Relaxed structures: P63/mmc WSe2(0001) on P4/nmm LaOF(001)

5 cells of WSe2(0001) on 3 of LaOF(001), with [1-100] along [110]; the film is strained by +4.4% and +0.4% in the plane and −0.8% along its normal. The learned potential PET-MAD placed the film on the substrate, for up to three pairs of terminations. DFT then relaxed up to 6 Å on each side of the interface, with the rest of the substrate held and the rest of the film rigid, and the same atoms of each slab alone.

The strained slab of P63/mmc WSe2(0001) alone (40 Se and 20 W atoms), relaxed in r2SCAN+rVV10:
60
Lattice="4.0587 4.0587 0 -8.1174 4.0587 0 0 0 36" pbc="T T F"
Se 0.286 0.618 6.534
Se -2.149 3.053 6.534
Se 1.098 3.865 6.534
Se -4.584 5.489 6.534
Se -1.338 6.3 6.534
W -1.598 1.169 8.171
W 1.649 1.981 8.17
W -4.033 3.605 8.17
W -0.786 4.416 8.171
W -3.221 6.852 8.171
Se 0.287 0.619 9.809
Se -2.149 3.054 9.809
Se 1.098 3.865 9.809
Se -4.584 5.489 9.809
Se -1.337 6.301 9.809
Se -1.563 1.224 13.116
Se 1.684 2.036 13.116
Se -3.998 3.659 13.116
Se -0.751 4.471 13.116
Se -3.186 6.906 13.116
W 0.323 0.674 14.756
W -2.112 3.109 14.756
W 1.135 3.921 14.756
W -4.548 5.544 14.756
W -1.301 6.356 14.756
Se -1.564 1.224 16.397
Se 1.683 2.036 16.397
Se -3.999 3.659 16.397
Se -0.752 4.471 16.397
Se -3.187 6.906 16.397
Se 0.323 0.67 19.606
Se -2.112 3.105 19.606
Se 1.135 3.917 19.606
Se -4.548 5.54 19.606
Se -1.301 6.352 19.606
W -1.562 1.221 21.244
W 1.685 2.032 21.244
W -3.997 3.656 21.244
W -0.75 4.468 21.244
W -3.186 6.903 21.244
Se 0.324 0.669 22.883
Se -2.111 3.104 22.883
Se 1.136 3.916 22.883
Se -4.546 5.54 22.883
Se -1.299 6.351 22.883
Se -1.546 1.247 26.223
Se 1.7 2.059 26.223
Se -3.982 3.682 26.223
Se -0.735 4.494 26.223
Se -3.17 6.929 26.223
W 0.337 0.696 27.857
W -2.098 3.131 27.857
W 1.149 3.943 27.857
W -4.533 5.566 27.857
W -1.286 6.378 27.857
Se -1.546 1.246 29.494
Se 1.701 2.058 29.494
Se -3.981 3.682 29.494
Se -0.734 4.494 29.494
Se -3.17 6.929 29.494
